Relaxed surfaces of CLa32Te23 (I-4)

Miller indices refer to the conventional cell with roughly a = 13.5 Å, c = 19.3 Å. A slab's termination, or an adsorbate's site, needn't be the most stable one. Unless it was free, the lattice is the bulk crystal's, which may come from another functional.

A (001) slab (2 C, 64 La and 46 Te atoms), relaxed in r2SCAN+rVV10 with the first 62 atoms held:
112
Lattice="13.503 0 0 0 13.503 0 0 0 34.7842" pbc="T T F"
La 2.648 5.081 12.64
La 10.855 8.422 12.64
La 4.074 1.646 12.652
La 9.429 11.857 12.652
Te 6.751 0 13.114
Te 0 6.751 13.114
La 8.398 2.677 13.575
La 11.833 4.104 13.588
La 1.67 9.399 13.588
La 5.105 10.826 13.575
Te 10.951 0.896 14.341
Te 9.288 5.894 14.302
Te 4.215 7.609 14.302
Te 2.552 12.607 14.341
La 0.734 1.647 15.01
La 6.017 5.063 14.985
La 7.486 8.44 14.985
La 12.769 11.856 15.01
Te 3.364 3.362 15.519
Te 10.139 10.141 15.519
La 1.675 6.032 16.04
La 11.828 7.471 16.04
La 5.044 0.683 16.057
La 8.459 12.82 16.057
Te 7.568 2.527 16.683
Te 12.63 4.172 16.684
Te 0.873 9.331 16.684
Te 5.935 10.976 16.683
La 9.399 5.018 17.392
La 4.104 8.485 17.392
La 11.283 1.365 17.515
La 2.22 12.138 17.515
C 0 0 17.9
Te 6.751 6.751 17.9
La 1.365 2.22 18.285
La 12.138 11.283 18.285
La 5.018 4.104 18.407
La 8.485 9.399 18.407
Te 4.172 0.873 19.116
Te 2.527 5.935 19.117
Te 10.976 7.568 19.117
Te 9.331 12.63 19.116
La 12.82 5.044 19.742
La 0.683 8.459 19.742
La 7.471 1.675 19.76
La 6.032 11.828 19.76
Te 10.141 3.364 20.28
Te 3.362 10.139 20.28
La 11.856 0.734 20.789
La 8.44 6.017 20.815
La 5.063 7.486 20.815
La 1.647 12.769 20.789
Te 0.896 2.552 21.458
Te 5.894 4.215 21.497
Te 7.609 9.288 21.497
Te 12.607 10.951 21.458
La 4.104 1.67 22.212
La 2.677 5.105 22.225
La 10.826 8.398 22.225
La 9.399 11.833 22.212
Te 6.751 0 22.686
Te 0 6.751 22.686
La 4.949 7.659 7.694
La 8.318 5.576 7.935
La 2.624 11.494 8.14
Te 0.14 0.047 8.349
La 8.089 9.056 8.902
La 5.323 4.397 8.964
La 12.047 10.777 8.974
La 1.841 2.687 9.076
C 6.653 6.802 9.063
Te 4.356 0.835 9.346
Te 10.946 7.599 9.323
Te 2.426 5.96 9.36
Te 9.21 12.449 9.362
La 0.601 8.717 10.025
La 7.547 1.673 10.247
La 6.04 11.721 10.266
La 12.784 5.166 10.389
Te 10.131 3.445 10.651
Te 3.316 10.145 10.889
La 11.733 0.753 11.088
La 5.078 7.541 11.15
La 8.373 6.022 11.2
La 1.671 12.819 11.262
Te 0.805 2.548 11.963
Te 5.884 4.171 11.972
Te 7.64 9.295 11.955
Te 12.628 11.011 11.988
La 8.415 2.637 23.071
La 11.854 4.103 23.054
La 1.678 9.387 23.095
La 5.065 10.876 23.106
Te 2.407 12.646 23.932
Te 11.03 0.902 24.025
Te 4.346 7.627 23.97
Te 9.23 5.838 24.052
La 0.653 1.903 24.535
La 6.095 4.851 24.567
La 7.47 8.617 24.584
La 12.802 11.638 24.558
Te 3.373 3.376 25.094
Te 10.134 10.132 25.159
La 4.895 0.511 25.497
La 1.85 6.245 25.496
La 11.836 7.428 25.461
La 8.428 12.832 25.462
La 10.129 3.365 25.991
Te 0.824 9.228 26.226
Te 5.937 11.033 26.224
Te 7.277 2.288 26.411
Te 12.975 4.459 26.407

A (001) slab (2 C, 64 La and 46 Te atoms), relaxed in r2SCAN+rVV10 with the first 56 atoms held:
112
Lattice="13.503 0 0 0 13.503 0 0 0 34.0758" pbc="T T F"
La 2.648 5.081 12.64
La 10.855 8.422 12.64
La 4.074 1.646 12.652
La 9.429 11.857 12.652
Te 6.751 0 13.114
Te 0 6.751 13.114
La 8.398 2.677 13.575
La 11.833 4.104 13.588
La 1.67 9.399 13.588
La 5.105 10.826 13.575
Te 10.951 0.896 14.341
Te 9.288 5.894 14.302
Te 4.215 7.609 14.302
Te 2.552 12.607 14.341
La 0.734 1.647 15.01
La 6.017 5.063 14.985
La 7.486 8.44 14.985
La 12.769 11.856 15.01
Te 3.364 3.362 15.519
Te 10.139 10.141 15.519
La 1.675 6.032 16.04
La 11.828 7.471 16.04
La 5.044 0.683 16.057
La 8.459 12.82 16.057
Te 7.568 2.527 16.683
Te 12.63 4.172 16.684
Te 0.873 9.331 16.684
Te 5.935 10.976 16.683
La 9.399 5.018 17.392
La 4.104 8.485 17.392
La 11.283 1.365 17.515
La 2.22 12.138 17.515
C 0 0 17.9
Te 6.751 6.751 17.9
La 1.365 2.22 18.285
La 12.138 11.283 18.285
La 5.018 4.104 18.407
La 8.485 9.399 18.407
Te 4.172 0.873 19.116
Te 2.527 5.935 19.117
Te 10.976 7.568 19.117
Te 9.331 12.63 19.116
La 12.82 5.044 19.742
La 0.683 8.459 19.742
La 7.471 1.675 19.76
La 6.032 11.828 19.76
Te 10.141 3.364 20.28
Te 3.362 10.139 20.28
La 11.856 0.734 20.789
La 8.44 6.017 20.815
La 5.063 7.486 20.815
La 1.647 12.769 20.789
Te 0.896 2.552 21.458
Te 5.894 4.215 21.497
Te 7.609 9.288 21.497
Te 12.607 10.951 21.458
La 10.845 1.854 8.065
La 8.697 5.384 8.132
La 4.806 8.119 8.132
La 2.658 11.649 8.065
Te 0 0 8.226
La 5.461 4.533 8.888
C 6.751 6.751 8.891
La 8.042 8.97 8.888
La 1.672 2.616 8.997
La 11.831 10.887 8.997
Te 4.282 0.801 9.325
Te 2.486 5.853 9.33
Te 11.017 7.65 9.33
Te 9.221 12.702 9.325
La 7.454 1.767 10.228
La 12.768 5.018 10.225
La 0.735 8.484 10.225
La 6.048 11.736 10.228
Te 10.101 3.412 10.761
Te 3.402 10.091 10.761
La 11.821 0.732 11.223
La 8.36 6.034 11.238
La 5.143 7.469 11.238
La 1.682 12.771 11.223
Te 5.85 4.182 11.946
Te 7.653 9.321 11.946
Te 0.854 2.538 11.968
Te 12.648 10.965 11.968
La 4.084 1.667 22.206
La 2.691 5.102 22.21
La 10.812 8.401 22.21
La 9.419 11.836 22.206
Te 0 6.751 22.747
Te 6.751 0 22.755
La 8.446 2.625 23.116
La 11.819 4.117 23.106
La 1.684 9.386 23.106
La 5.057 10.878 23.116
Te 11.058 0.846 23.959
Te 9.197 5.886 23.994
Te 4.306 7.617 23.994
Te 2.444 12.657 23.959
La 0.679 1.875 24.554
La 6.054 4.879 24.582
La 7.449 8.624 24.582
La 12.824 11.628 24.554
Te 3.37 3.372 25.106
Te 10.133 10.131 25.106
La 4.998 0.609 25.542
La 1.746 6.138 25.533
La 11.757 7.364 25.533
La 8.505 12.894 25.542
Te 7.519 2.408 26.22
Te 12.725 4.346 26.223
Te 0.778 9.157 26.223
Te 5.984 11.095 26.22

A (112) slab (2 C, 64 La and 46 Te atoms), relaxed in r2SCAN+rVV10 with the first 41 atoms held:
112
Lattice="13.52 0 0 0 19.0961 0 0 0 29.1701" pbc="T T F"
Te 8.45 9.546 12.052
La 12.002 18.492 12.407
La 1.59 1.684 12.838
La 4.928 4.045 12.831
La 4.94 13.631 12.837
La 8.332 6.464 12.932
La 11.692 8.902 12.892
La 1.587 11.261 12.877
La 8.355 16.015 12.886
Te 11.861 2.333 13.725
Te 11.864 11.957 13.724
Te 5.068 16.696 13.719
La 5.923 0.675 13.829
La 12.661 5.45 13.835
Te 5.084 7.11 13.759
La 12.647 15.047 13.825
La 5.92 10.193 13.868
Te 7.617 3.565 14.535
Te 0.852 8.361 14.581
Te 7.563 13.116 14.59
Te 0.797 17.925 14.58
La 9.324 0.646 15.266
La 2.509 5.465 15.274
La 2.503 15.051 15.262
Te 3.391 2.4 15.401
Te 10.158 7.215 15.433
Te 3.431 11.986 15.416
Te 10.156 16.687 15.436
La 8.84 10.152 15.578
La 10.27 4.098 16.232
La 10.259 13.597 16.218
La 0.169 1.721 16.276
La 3.542 8.903 16.252
La 0.205 11.265 16.259
La 6.874 15.998 16.285
La 3.503 18.421 16.255
La 6.931 7.013 16.401
Te 6.777 0 17.101
Te 0.017 4.774 17.101
C 6.777 9.548 17.101
Te 0.017 14.322 17.101
Te 7.696 8.391 7.896
Te 7.81 18.004 7.908
Te 10.173 2.568 8.632
La 9.171 5.609 8.622
Te 3.151 7.135 8.573
Te 10.037 12.114 8.552
La 9.188 15.194 8.601
Te 3.161 16.842 8.611
La 2.587 10.219 8.687
La 1.821 0.688 8.955
La 6.951 11.207 9.406
La 7.095 1.644 9.476
La 10.36 9.095 9.547
La 3.491 4.162 9.589
La 0.116 6.466 9.569
La 3.562 13.787 9.55
La 10.498 18.591 9.627
La 0.101 16.629 9.73
Te 6.773 4.734 10.349
La 5.813 7.78 10.438
Te 0.029 9.57 10.372
La 12.653 12.657 10.394
Te 6.801 14.285 10.355
La 5.843 17.314 10.395
La 12.827 2.542 10.53
C 0.13 0.031 10.561
Te 4.269 1.179 11.025
Te 10.997 15.549 11.13
Te 10.952 6.069 11.17
Te 4.306 10.769 11.178
La 9.386 3.104 11.902
La 2.521 7.826 11.901
La 9.359 12.623 11.9
La 2.484 17.402 11.917
Te 8.442 0 11.993
Te 1.653 4.752 12.032
Te 1.652 14.331 11.998
La 5.979 3.101 17.207
La 6.068 12.123 17.245
La 12.689 7.821 17.289
La 12.643 17.371 17.31
Te 11.025 1.252 17.944
Te 4.226 5.984 17.894
Te 11.051 10.788 17.896
Te 4.167 15.541 17.949
La 2.69 3.037 18.746
La 2.698 12.583 18.726
Te 8.427 4.88 18.75
La 9.452 7.93 18.812
Te 1.724 9.528 18.764
Te 8.417 14.314 18.787
La 9.361 17.454 18.772
Te 1.7 19.071 18.793
La 5.214 8.98 19.065
La 8.256 11.08 19.319
La 8.33 1.735 19.492
La 11.61 4.321 19.572
La 11.61 13.849 19.552
La 4.922 18.508 19.575
La 1.563 6.41 19.671
La 1.549 15.952 19.723
La 5.881 5.493 20.432
La 12.773 0.798 20.501
La 12.802 10.331 20.469
Te 5.298 11.805 20.535
La 5.82 14.897 20.455
Te 5.327 2.409 20.569
Te 12.029 7.277 20.636
Te 11.972 16.824 20.615
Te 0.731 3.598 21.225
Te 0.727 13.128 21.227

A (110) slab (2 C, 64 La and 46 Te atoms), relaxed in r2SCAN+rVV10 with the first 62 atoms held:
112
Lattice="13.52 0 0 -0.034 13.5199 0 0 0 34.7328" pbc="T T F"
Te 12.723 4.239 12.555
Te 5.891 11 12.572
La 7.584 0.155 13.106
La 11.018 1.584 13.068
La 0.824 6.95 13.102
La 4.203 8.341 13.098
Te 10.105 11.853 13.717
Te 8.452 3.379 13.785
Te 3.364 5.096 13.794
Te 1.659 10.178 13.823
La 13.332 12.82 13.92
La 5.165 2.545 14.466
La 6.646 5.944 14.482
La 11.931 9.352 14.468
Te 9.306 7.606 14.949
Te 2.508 0.793 14.953
La 0.873 3.484 15.434
La 11.017 4.921 15.43
La 7.602 10.255 15.483
La 4.234 11.693 15.467
Te 11.836 1.682 16.14
Te 6.76 0 16.159
Te -0.017 6.76 16.159
Te 5.056 8.44 16.177
La 8.58 2.496 16.85
La 9.993 12.652 16.834
La 3.261 5.878 16.883
La 1.815 9.25 16.888
Te 5.957 4.25 17.365
Te 12.646 10.955 17.368
La 0.816 0.099 17.835
La 10.907 8.326 17.849
La 4.211 1.588 17.851
La 7.442 6.916 18.398
Te 1.656 3.383 18.523
Te 10.089 5.076 18.494
Te 3.352 11.82 18.532
Te 8.402 10.145 18.6
La 11.933 2.536 19.219
La 13.315 5.918 19.216
La 5.153 9.258 19.249
La 6.574 12.696 19.212
Te 9.278 0.841 19.745
Te 2.502 7.547 19.762
La 7.6 3.527 20.287
La 4.68 5.237 20.329
La 0.82 10.248 20.258
La 10.939 11.685 20.287
Te 0 0 20.933
Te 5.07 1.712 20.934
C 6.743 6.76 20.933
Te 11.787 8.446 20.931
La 8.261 8.827 21.537
La 1.828 2.552 21.579
La 9.978 5.912 21.578
La 3.24 12.674 21.607
Te 12.668 4.24 22.12
Te 5.946 10.999 22.103
La 7.601 0.19 22.65
La 10.98 1.581 22.646
La 4.241 8.344 22.617
La 0.807 6.915 22.654
Te 5.867 4.059 7.938
La 3.992 1.524 8.497
La 7.631 6.722 8.503
La 10.889 8.294 8.525
Te 8.21 9.989 8.683
Te 3.568 11.843 8.777
Te 1.444 3.227 8.901
Te 10.357 5.115 8.862
La 11.949 2.32 9.833
La 13.425 5.911 9.81
La 5.177 9.24 9.834
La 6.611 12.594 9.826
La 0.664 13.116 9.873
Te 9.201 0.817 10.093
Te 2.565 7.53 10.232
La 1.044 10.189 10.488
La 7.671 3.489 10.646
La 4.113 4.872 10.635
La 11.196 12.053 10.742
Te 5.094 1.69 11.382
Te 6.719 6.716 11.433
Te 11.864 8.551 11.401
C 12.767 0.639 11.578
La 8.581 9.334 11.909
La 1.564 2.185 12.024
La 10.007 5.96 12.014
La 3.31 12.629 12.046
Te 3.395 5.074 23.187
Te 8.406 3.411 23.332
Te 1.652 10.139 23.288
Te 10.128 11.817 23.286
La 6.588 6.092 23.454
La 5.189 2.522 24.096
La 11.846 9.195 24.135
La 13.414 12.742 24.091
Te 2.577 0.838 24.473
Te 9.208 7.518 24.505
La 0.933 3.488 24.842
La 7.613 10.212 24.79
La 4.222 11.715 24.811
La 11.004 4.965 24.851
Te 11.826 1.862 25.825
Te 0.109 6.52 25.859
Te 4.988 8.682 25.866
Te 6.79 13.327 25.862
La 3.35 5.994 26.097
La 8.658 2.342 26.181
La 1.74 9.204 26.199
La 10.041 12.694 26.201
Te 12.691 10.985 26.794
